Relaxed crystal structures

Er2GaSe (Cmcm), relaxed in r2SCAN+rVV10:
{"group": "Cmcm", "cell": {"a": 4.156, "b": 21.854, "c": 3.975}, "sites": [["Er", "4c", 0, 0.0652, 0.25], ["Er", "4c", 0, 0.3233, 0.25], ["Ga", "4c", 0, 0.4605, 0.25], ["Se", "4c", 0, 0.1929, 0.25]]}
